Relaxed surfaces of CoIr2Te6 (C2/m)

Miller indices refer to the conventional cell with roughly a = 20.2 Å, b = 3.9 Å, c = 5.4 Å, beta = 90.1°. A slab's termination, or an adsorbate's site, needn't be the most stable one. Unless it was free, the lattice is the bulk crystal's, which may come from another functional.

A (001) slab (2 Co, 4 Ir and 12 Te atoms), relaxed in r2SCAN:
18
Lattice="3.9046 0 0 1.9523 10.0864 0 0 0 22.7151" pbc="T T F"
Te 3.905 2.099 7.149
Te 1.952 5.576 7.209
Te 3.905 9.032 7.233
Ir 1.952 3.256 8.543
Ir 3.905 6.754 8.614
Co 1.952 10.052 8.587
Te 1.952 0.978 9.88
Te 3.905 4.437 9.92
Te 1.952 7.891 9.979
Te 3.905 2.073 12.736
Te 1.952 5.526 12.795
Te 3.905 8.986 12.836
Ir 1.952 3.21 14.101
Co 1.952 9.998 14.128
Ir 3.905 6.708 14.172
Te 1.952 0.931 15.482
Te 3.905 4.387 15.506
Te 1.952 7.864 15.566

A (001) slab with H added as an adsorbate (4 Co, 1 H, 8 Ir and 24 Te atoms), relaxed in r2SCAN with the first 18 atoms held:
37
Lattice="7.8092 0 0 1.9523 10.0864 0 0 0 22.7151" pbc="T T F"
Te 3.905 2.099 5.899
Te 7.809 2.099 5.899
Te 1.952 5.576 5.959
Te 5.857 5.576 5.959
Te 3.905 9.032 5.983
Te 7.809 9.032 5.983
Ir 1.952 3.256 7.293
Ir 5.857 3.256 7.293
Co 1.952 10.052 7.337
Co 5.857 10.052 7.337
Ir 3.905 6.754 7.364
Ir 7.809 6.754 7.364
Te 1.952 0.978 8.63
Te 5.857 0.978 8.63
Te 3.905 4.437 8.67
Te 7.809 4.437 8.67
Te 1.952 7.891 8.729
Te 5.857 7.891 8.729
Te 3.918 2.05 11.446
Te 7.825 2.051 11.452
Te 1.996 5.523 11.631
Te 5.847 5.538 11.614
Te 7.823 8.979 11.552
Te 3.921 8.907 11.689
Ir 1.962 3.16 12.838
Ir 5.875 3.188 12.812
Ir 7.824 6.719 12.92
Co 1.954 9.988 12.871
Co 5.882 10.001 12.876
Ir 3.922 6.647 13.204
Te 1.953 0.909 14.237
Te 5.881 0.932 14.233
Te 7.819 4.361 14.245
Te 3.923 4.185 14.313
Te 1.867 7.931 14.366
Te 5.974 7.941 14.365
H 3.936 6.567 14.771

A (001) slab with H added as an adsorbate (4 Co, 1 H, 8 Ir and 24 Te atoms), relaxed in r2SCAN with the first 18 atoms held:
37
Lattice="7.8092 0 0 1.9523 10.0864 0 0 0 22.7151" pbc="T T F"
Te 3.905 2.099 5.899
Te 7.809 2.099 5.899
Te 1.952 5.576 5.959
Te 5.857 5.576 5.959
Te 3.905 9.032 5.983
Te 7.809 9.032 5.983
Ir 1.952 3.256 7.293
Ir 5.857 3.256 7.293
Co 1.952 10.052 7.337
Co 5.857 10.052 7.337
Ir 3.905 6.754 7.364
Ir 7.809 6.754 7.364
Te 1.952 0.978 8.63
Te 5.857 0.978 8.63
Te 3.905 4.437 8.67
Te 7.809 4.437 8.67
Te 1.952 7.891 8.729
Te 5.857 7.891 8.729
Te 3.912 2.046 11.523
Te 7.817 2.062 11.515
Te 1.94 5.523 11.549
Te 5.884 5.525 11.553
Te 3.912 8.969 11.621
Te 7.815 8.979 11.608
Ir 1.922 3.19 12.895
Ir 5.9 3.19 12.896
Ir 3.909 6.729 12.948
Ir 7.819 6.702 12.942
Co 1.947 9.976 12.911
Co 5.872 9.986 12.924
Te 3.91 4.376 14.125
Te 1.947 0.911 14.273
Te 5.871 0.913 14.283
Te 7.816 4.385 14.316
Te 1.953 7.856 14.358
Te 5.87 7.856 14.356
H 3.907 4.339 15.826

A (001) slab with H added as an adsorbate (4 Co, 1 H, 8 Ir and 24 Te atoms), relaxed in r2SCAN with the first 18 atoms held:
37
Lattice="7.8092 0 0 1.9523 10.0864 0 0 0 22.7151" pbc="T T F"
Te 3.905 2.099 5.899
Te 7.809 2.099 5.899
Te 1.952 5.576 5.959
Te 5.857 5.576 5.959
Te 3.905 9.032 5.983
Te 7.809 9.032 5.983
Ir 1.952 3.256 7.293
Ir 5.857 3.256 7.293
Co 1.952 10.052 7.337
Co 5.857 10.052 7.337
Ir 3.905 6.754 7.364
Ir 7.809 6.754 7.364
Te 1.952 0.978 8.63
Te 5.857 0.978 8.63
Te 3.905 4.437 8.67
Te 7.809 4.437 8.67
Te 1.952 7.891 8.729
Te 5.857 7.891 8.729
Te 3.914 2.05 11.434
Te 1.962 5.485 11.529
Te 5.866 5.504 11.538
Te 7.817 1.993 11.584
Te 3.889 8.961 11.649
Te 7.825 8.95 11.654
Ir 1.99 3.187 12.842
Ir 5.836 3.192 12.837
Ir 7.813 6.647 12.931
Ir 3.92 6.663 12.92
Co 5.856 9.994 12.875
Co 1.95 9.962 13.049
Te 2.023 0.955 14.27
Te 5.776 0.967 14.266
Te 7.811 4.325 14.26
Te 3.916 4.356 14.289
Te 5.865 7.832 14.31
Te 1.962 7.609 14.408
H 1.878 9.588 14.511

A (001) slab with CH3 added as an adsorbate (1 C, 4 Co, 3 H, 8 Ir and 24 Te atoms), relaxed in r2SCAN with the first 18 atoms held:
40
Lattice="7.8092 0 0 1.9523 10.0864 0 0 0 22.7151" pbc="T T F"
Te 3.905 2.099 5.899
Te 7.809 2.099 5.899
Te 1.952 5.576 5.959
Te 5.857 5.576 5.959
Te 3.905 9.032 5.983
Te 7.809 9.032 5.983
Ir 1.952 3.256 7.293
Ir 5.857 3.256 7.293
Co 1.952 10.052 7.337
Co 5.857 10.052 7.337
Ir 3.905 6.754 7.364
Ir 7.809 6.754 7.364
Te 1.952 0.978 8.63
Te 5.857 0.978 8.63
Te 3.905 4.437 8.67
Te 7.809 4.437 8.67
Te 1.952 7.891 8.729
Te 5.857 7.891 8.729
Te 3.915 2.051 11.525
Te 7.82 2.067 11.512
Te 1.942 5.527 11.547
Te 5.887 5.53 11.55
Te 3.914 8.977 11.611
Te 7.818 8.982 11.605
Ir 1.929 3.198 12.898
Ir 5.898 3.199 12.896
Ir 3.912 6.728 12.946
Ir 7.821 6.707 12.938
Co 1.953 9.983 12.909
Co 5.872 9.985 12.921
Te 3.914 4.384 14.117
Te 1.952 0.915 14.272
Te 5.872 0.918 14.277
Te 7.817 4.392 14.315
Te 1.956 7.861 14.353
Te 5.871 7.857 14.355
C 3.932 4.361 16.277
H 3.926 3.322 16.597
H 3.045 4.887 16.62
H 4.839 4.867 16.599
